Relaxed structures from a DFT study of the reaction GeH2(g) → GeH2* (addition to dangling bonds; the Ge atom bridges the two sites) at the two atoms of the upper terrace's last dimer (bare Si and bare Si) on clean Si(001)-2×1 with rebonded SB steps

They can include metastable forms and reference structures, such as a clean host or a free molecule. Learned potentials proposed many of the starting structures, and made any amorphous part.

A slab (GeH66Si204), relaxed in r2SCAN+rVV10 with the first 128 atoms held:
271
Lattice="15.3748 0 0 0 30.7495 0 0 0 27.5" pbc="T T F"
H 1.922 0.789 6
H 5.766 0.789 6
H 9.609 0.789 6
H 13.453 0.789 6
H 1.922 3.055 6
H 5.766 3.055 6
H 9.609 3.055 6
H 13.453 3.055 6
H 1.922 4.633 6
H 5.766 4.633 6
H 9.609 4.633 6
H 13.453 4.633 6
H 1.922 6.899 6
H 5.766 6.899 6
H 9.609 6.899 6
H 13.453 6.899 6
H 1.922 8.476 6
H 5.766 8.476 6
H 9.609 8.476 6
H 13.453 8.476 6
H 1.922 10.742 6
H 5.766 10.742 6
H 9.609 10.742 6
H 13.453 10.742 6
H 1.922 12.32 6
H 5.766 12.32 6
H 9.609 12.32 6
H 13.453 12.32 6
H 1.922 14.586 6
H 5.766 14.586 6
H 9.609 14.586 6
H 13.453 14.586 6
H 1.922 16.164 6
H 5.766 16.164 6
H 9.609 16.164 6
H 13.453 16.164 6
H 1.922 18.43 6
H 5.766 18.43 6
H 9.609 18.43 6
H 13.453 18.43 6
H 1.922 20.007 6
H 5.766 20.007 6
H 9.609 20.007 6
H 13.453 20.007 6
H 1.922 22.273 6
H 5.766 22.273 6
H 9.609 22.273 6
H 13.453 22.273 6
H 1.922 23.851 6
H 5.766 23.851 6
H 9.609 23.851 6
H 13.453 23.851 6
H 1.922 26.117 6
H 5.766 26.117 6
H 9.609 26.117 6
H 13.453 26.117 6
H 1.922 27.695 6
H 5.766 27.695 6
H 9.609 27.695 6
H 13.453 27.695 6
H 1.922 29.961 6
H 5.766 29.961 6
H 9.609 29.961 6
H 13.453 29.961 6
Si 1.922 1.922 6.968
Si 5.766 1.922 6.968
Si 9.609 1.922 6.968
Si 13.453 1.922 6.968
Si 1.922 5.766 6.968
Si 5.766 5.766 6.968
Si 9.609 5.766 6.968
Si 13.453 5.766 6.968
Si 1.922 9.609 6.968
Si 5.766 9.609 6.968
Si 9.609 9.609 6.968
Si 13.453 9.609 6.968
Si 1.922 13.453 6.968
Si 5.766 13.453 6.968
Si 9.609 13.453 6.968
Si 13.453 13.453 6.968
Si 1.922 17.297 6.968
Si 5.766 17.297 6.968
Si 9.609 17.297 6.968
Si 13.453 17.297 6.968
Si 1.922 21.14 6.968
Si 5.766 21.14 6.968
Si 9.609 21.14 6.968
Si 13.453 21.14 6.968
Si 1.922 24.984 6.968
Si 5.766 24.984 6.968
Si 9.609 24.984 6.968
Si 13.453 24.984 6.968
Si 1.922 28.828 6.968
Si 5.766 28.828 6.968
Si 9.609 28.828 6.968
Si 13.453 28.828 6.968
Si 0 1.922 8.327
Si 3.844 1.922 8.327
Si 7.687 1.922 8.327
Si 11.531 1.922 8.327
Si 0 5.766 8.327
Si 3.844 5.766 8.327
Si 7.687 5.766 8.327
Si 11.531 5.766 8.327
Si 0 9.609 8.327
Si 3.844 9.609 8.327
Si 7.687 9.609 8.327
Si 11.531 9.609 8.327
Si 0 13.453 8.327
Si 3.844 13.453 8.327
Si 7.687 13.453 8.327
Si 11.531 13.453 8.327
Si 0 17.297 8.327
Si 3.844 17.297 8.327
Si 7.687 17.297 8.327
Si 11.531 17.297 8.327
Si 0 21.14 8.327
Si 3.844 21.14 8.327
Si 7.687 21.14 8.327
Si 11.531 21.14 8.327
Si 0 24.984 8.327
Si 3.844 24.984 8.327
Si 7.687 24.984 8.327
Si 11.531 24.984 8.327
Si 0 28.828 8.327
Si 3.844 28.828 8.327
Si 7.687 28.828 8.327
Si 11.531 28.828 8.327
Si -0.001 3.834 9.615
Si 7.687 3.834 9.616
Si 3.841 3.854 9.615
Si 11.53 3.854 9.615
Si 0.003 11.53 9.62
Si 3.886 11.514 9.62
Si 7.683 11.525 9.61
Si 11.57 11.514 9.623
Si 0.013 26.908 9.618
Si 3.891 26.923 9.618
Si 7.701 26.907 9.618
Si 11.579 26.923 9.619
Si 3.853 15.377 9.674
Si 7.66 15.375 9.674
Si 11.546 15.379 9.668
Si 15.343 15.376 9.67
Si 3.873 19.219 9.715
Si 7.657 19.218 9.712
Si 11.562 19.218 9.718
Si 15.343 19.218 9.711
Si 3.85 23.061 9.675
Si 7.651 23.063 9.672
Si 11.538 23.06 9.674
Si 15.339 23.063 9.671
Si 3.838 7.709 9.781
Si 7.687 7.704 9.796
Si 11.53 7.708 9.781
Si 15.369 7.706 9.798
Si 3.84 30.736 9.792
Si 7.685 30.724 9.783
Si 11.528 30.736 9.792
Si 15.372 30.724 9.783
Si 1.92 3.844 10.939
Si 5.763 3.843 10.938
Si 9.609 3.842 10.938
Si 13.452 3.845 10.939
Si 1.949 11.492 10.883
Si 9.616 11.466 10.871
Si 1.955 26.947 10.886
Si 9.643 26.941 10.888
Si 5.798 11.57 10.975
Si 13.483 11.569 10.981
Si 1.907 15.358 10.964
Si 9.607 15.354 10.961
Si 1.917 19.219 11.011
Si 9.605 19.209 11.014
Si 1.903 23.081 10.965
Si 9.59 23.075 10.965
Si 5.803 26.867 10.971
Si 13.491 26.869 10.971
Si 5.751 15.412 11.076
Si 13.439 15.413 11.076
Si 5.746 23.029 11.081
Si 13.434 23.028 11.078
Si 1.921 7.737 11.229
Si 5.755 7.745 11.225
Si 9.615 7.73 11.226
Si 13.441 7.757 11.235
Si 5.767 19.222 11.183
Si 13.457 19.216 11.189
Si 1.911 30.703 11.227
Si 5.767 30.687 11.226
Si 9.599 30.7 11.227
Si 13.455 30.688 11.225
Si 1.924 13.387 12.201
Si 9.626 13.363 12.155
Si 9.615 25.045 12.206
Si 1.924 25.051 12.203
Si 1.901 17.269 12.315
Si 9.598 17.26 12.316
Si 1.9 21.169 12.313
Si 9.589 21.163 12.316
Si 5.738 13.458 12.357
Si 13.408 13.46 12.355
Si 5.732 24.986 12.36
Si 13.423 24.986 12.356
Si 1.811 2.01 12.456
Si 5.864 2.002 12.453
Si 9.502 2.007 12.456
Si 13.554 2.003 12.453
Si 2.027 5.679 12.457
Si 5.654 5.683 12.455
Si 9.717 5.675 12.457
Si 13.343 5.686 12.455
Si 2.002 9.798 12.535
Si 9.717 9.783 12.532
Si 1.998 28.646 12.537
Si 9.689 28.643 12.539
Si 5.652 9.803 12.555
Si 13.332 9.817 12.573
Si 5.77 17.259 12.554
Si 13.458 17.252 12.566
Si 5.772 21.185 12.562
Si 13.464 21.183 12.557
Si 5.66 28.627 12.552
Si 13.348 28.628 12.553
Si 3.839 2.902 13.192
Si 11.529 2.9 13.192
Si 7.684 4.79 13.187
Si 15.37 4.787 13.187
Si 7.695 10.67 13.312
Si 15.362 10.703 13.343
Si 7.681 27.735 13.346
Si 15.368 27.733 13.346
Si 7.747 13.138 13.533
Si 3.803 12.938 13.612
Si 11.451 12.989 13.582
Si 0.03 13.159 13.563
Si 0.036 25.281 13.573
Si 7.725 25.28 13.571
Si 3.799 25.506 13.615
Si 11.492 25.504 13.614
Si 0.104 17.086 13.837
Si 3.741 17.129 13.801
Si 7.793 17.137 13.824
Si 11.424 17.121 13.812
Si 3.739 21.313 13.799
Si 11.432 21.304 13.794
Si 0.104 21.352 13.836
Si 7.792 21.353 13.838
Si 7.681 2.562 13.894
Si 15.368 2.558 13.902
Si 3.842 5.13 13.906
Si 11.531 5.128 13.906
Si 3.81 10.449 13.99
Si 11.497 10.48 14.014
Si 3.812 27.996 13.984
Si 11.502 27.997 13.99
Si 2.872 14.946 14.411
Si 2.865 23.496 14.408
Si 10.574 23.49 14.412
Si 2.927 19.221 14.57
Si 10.631 19.214 14.593
Si 10.746 14.979 14.746
Si 0.702 19.219 14.753
Si 8.407 19.237 14.782
Si 8.369 15.031 14.919
Si 0.649 15.011 15.029
Si 0.643 23.425 15.038
Si 8.348 23.425 15.022
H 11.054 15.098 16.299
H 9.468 13.49 17.049
Ge 9.334 15.066 17.168

A slab (GeH66Si204), relaxed in r2SCAN+rVV10 with the first 128 atoms held:
271
Lattice="15.3748 0 0 0 30.7495 0 0 0 27.5" pbc="T T F"
H 1.922 0.789 6
H 5.766 0.789 6
H 9.609 0.789 6
H 13.453 0.789 6
H 1.922 3.055 6
H 5.766 3.055 6
H 9.609 3.055 6
H 13.453 3.055 6
H 1.922 4.633 6
H 5.766 4.633 6
H 9.609 4.633 6
H 13.453 4.633 6
H 1.922 6.899 6
H 5.766 6.899 6
H 9.609 6.899 6
H 13.453 6.899 6
H 1.922 8.476 6
H 5.766 8.476 6
H 9.609 8.476 6
H 13.453 8.476 6
H 1.922 10.742 6
H 5.766 10.742 6
H 9.609 10.742 6
H 13.453 10.742 6
H 1.922 12.32 6
H 5.766 12.32 6
H 9.609 12.32 6
H 13.453 12.32 6
H 1.922 14.586 6
H 5.766 14.586 6
H 9.609 14.586 6
H 13.453 14.586 6
H 1.922 16.164 6
H 5.766 16.164 6
H 9.609 16.164 6
H 13.453 16.164 6
H 1.922 18.43 6
H 5.766 18.43 6
H 9.609 18.43 6
H 13.453 18.43 6
H 1.922 20.007 6
H 5.766 20.007 6
H 9.609 20.007 6
H 13.453 20.007 6
H 1.922 22.273 6
H 5.766 22.273 6
H 9.609 22.273 6
H 13.453 22.273 6
H 1.922 23.851 6
H 5.766 23.851 6
H 9.609 23.851 6
H 13.453 23.851 6
H 1.922 26.117 6
H 5.766 26.117 6
H 9.609 26.117 6
H 13.453 26.117 6
H 1.922 27.695 6
H 5.766 27.695 6
H 9.609 27.695 6
H 13.453 27.695 6
H 1.922 29.961 6
H 5.766 29.961 6
H 9.609 29.961 6
H 13.453 29.961 6
Si 1.922 1.922 6.968
Si 5.766 1.922 6.968
Si 9.609 1.922 6.968
Si 13.453 1.922 6.968
Si 1.922 5.766 6.968
Si 5.766 5.766 6.968
Si 9.609 5.766 6.968
Si 13.453 5.766 6.968
Si 1.922 9.609 6.968
Si 5.766 9.609 6.968
Si 9.609 9.609 6.968
Si 13.453 9.609 6.968
Si 1.922 13.453 6.968
Si 5.766 13.453 6.968
Si 9.609 13.453 6.968
Si 13.453 13.453 6.968
Si 1.922 17.297 6.968
Si 5.766 17.297 6.968
Si 9.609 17.297 6.968
Si 13.453 17.297 6.968
Si 1.922 21.14 6.968
Si 5.766 21.14 6.968
Si 9.609 21.14 6.968
Si 13.453 21.14 6.968
Si 1.922 24.984 6.968
Si 5.766 24.984 6.968
Si 9.609 24.984 6.968
Si 13.453 24.984 6.968
Si 1.922 28.828 6.968
Si 5.766 28.828 6.968
Si 9.609 28.828 6.968
Si 13.453 28.828 6.968
Si 0 1.922 8.327
Si 3.844 1.922 8.327
Si 7.687 1.922 8.327
Si 11.531 1.922 8.327
Si 0 5.766 8.327
Si 3.844 5.766 8.327
Si 7.687 5.766 8.327
Si 11.531 5.766 8.327
Si 0 9.609 8.327
Si 3.844 9.609 8.327
Si 7.687 9.609 8.327
Si 11.531 9.609 8.327
Si 0 13.453 8.327
Si 3.844 13.453 8.327
Si 7.687 13.453 8.327
Si 11.531 13.453 8.327
Si 0 17.297 8.327
Si 3.844 17.297 8.327
Si 7.687 17.297 8.327
Si 11.531 17.297 8.327
Si 0 21.14 8.327
Si 3.844 21.14 8.327
Si 7.687 21.14 8.327
Si 11.531 21.14 8.327
Si 0 24.984 8.327
Si 3.844 24.984 8.327
Si 7.687 24.984 8.327
Si 11.531 24.984 8.327
Si 0 28.828 8.327
Si 3.844 28.828 8.327
Si 7.687 28.828 8.327
Si 11.531 28.828 8.327
Si -0.001 3.834 9.615
Si 7.687 3.834 9.616
Si 3.842 3.854 9.615
Si 11.53 3.853 9.615
Si 3.882 11.515 9.618
Si 7.678 11.524 9.609
Si 11.564 11.514 9.627
Si 15.373 11.53 9.62
Si 0.014 26.908 9.618
Si 3.891 26.923 9.619
Si 7.702 26.907 9.618
Si 11.579 26.923 9.618
Si 3.856 15.377 9.674
Si 7.665 15.375 9.675
Si 11.55 15.38 9.668
Si 15.345 15.377 9.67
Si 3.871 19.22 9.715
Si 7.657 19.218 9.711
Si 11.561 19.218 9.717
Si 15.34 19.217 9.713
Si 3.851 23.061 9.674
Si 7.651 23.063 9.671
Si 11.537 23.06 9.675
Si 15.339 23.063 9.671
Si 3.837 7.708 9.78
Si 7.689 7.704 9.796
Si 11.534 7.707 9.78
Si 15.37 7.706 9.799
Si 3.84 30.736 9.793
Si 7.685 30.724 9.783
Si 11.528 30.736 9.792
Si 15.373 30.724 9.783
Si 1.921 3.844 10.939
Si 5.764 3.842 10.938
Si 9.609 3.84 10.938
Si 13.451 3.844 10.939
Si 1.945 11.491 10.881
Si 9.606 11.463 10.875
Si 1.955 26.946 10.887
Si 9.644 26.94 10.887
Si 5.793 11.569 10.972
Si 13.479 11.569 10.984
Si 1.91 15.358 10.963
Si 9.612 15.355 10.964
Si 1.915 19.219 11.012
Si 9.605 19.209 11.013
Si 1.904 23.081 10.964
Si 9.589 23.073 10.964
Si 5.804 26.868 10.971
Si 13.491 26.867 10.97
Si 5.757 15.408 11.077
Si 13.444 15.414 11.076
Si 5.746 23.03 11.079
Si 13.435 23.027 11.079
Si 1.922 7.738 11.23
Si 5.755 7.742 11.222
Si 9.62 7.726 11.224
Si 13.442 7.758 11.238
Si 5.766 19.226 11.18
Si 13.453 19.214 11.192
Si 1.911 30.702 11.228
Si 5.768 30.687 11.226
Si 9.599 30.7 11.227
Si 13.455 30.687 11.225
Si 1.922 13.387 12.198
Si 9.633 13.364 12.154
Si 9.614 25.044 12.204
Si 1.925 25.051 12.203
Si 1.901 17.266 12.315
Si 9.611 17.262 12.322
Si 1.9 21.171 12.313
Si 9.588 21.162 12.315
Si 5.739 13.454 12.36
Si 13.403 13.461 12.353
Si 5.734 24.987 12.36
Si 13.423 24.985 12.357
Si 1.813 2.01 12.456
Si 5.865 2.002 12.453
Si 9.501 2.006 12.457
Si 13.554 2.002 12.453
Si 2.028 5.679 12.457
Si 5.656 5.682 12.455
Si 9.719 5.673 12.457
Si 13.343 5.686 12.456
Si 2.003 9.8 12.533
Si 5.651 9.799 12.547
Si 9.733 9.774 12.532
Si 5.761 17.262 12.548
Si 1.999 28.645 12.538
Si 9.689 28.642 12.537
Si 13.337 9.818 12.58
Si 13.451 17.251 12.572
Si 5.773 21.187 12.561
Si 13.463 21.182 12.558
Si 5.66 28.628 12.553
Si 13.349 28.627 12.552
Si 3.841 2.902 13.191
Si 11.529 2.899 13.192
Si 7.685 4.787 13.186
Si 15.371 4.788 13.187
Si 7.706 10.636 13.303
Si 7.681 27.735 13.344
Si 15.368 27.733 13.348
Si 15.365 10.703 13.351
Si 7.749 13.098 13.528
Si 3.8 12.935 13.609
Si 11.447 13.032 13.593
Si 0.026 13.162 13.558
Si 0.037 25.279 13.572
Si 7.725 25.283 13.572
Si 3.801 25.507 13.614
Si 11.491 25.499 13.614
Si 0.103 17.098 13.837
Si 3.739 17.126 13.805
Si 11.424 17.088 13.833
Si 7.788 17.184 13.81
Si 0.105 21.338 13.837
Si 3.741 21.317 13.8
Si 11.43 21.295 13.792
Si 7.791 21.378 13.838
Si 7.682 2.559 13.899
Si 15.369 2.559 13.9
Si 3.843 5.13 13.906
Si 11.532 5.126 13.907
Si 3.813 10.446 13.988
Si 11.505 10.512 14.002
Si 3.813 27.997 13.986
Si 11.502 27.993 13.986
Si 2.871 14.944 14.41
Si 2.868 23.497 14.407
Si 10.567 23.486 14.409
Si 2.909 19.223 14.547
Si 10.671 19.199 14.621
Si 8.443 19.264 14.742
Si 8.481 15.04 14.772
Si 0.687 19.218 14.801
Si 10.854 14.978 14.904
Si 0.648 15.017 15.018
Si 0.646 23.418 15.028
Si 8.342 23.436 15.041
H 8.159 14.949 16.319
H 9.776 16.558 17.032
Ge 9.909 14.979 17.165
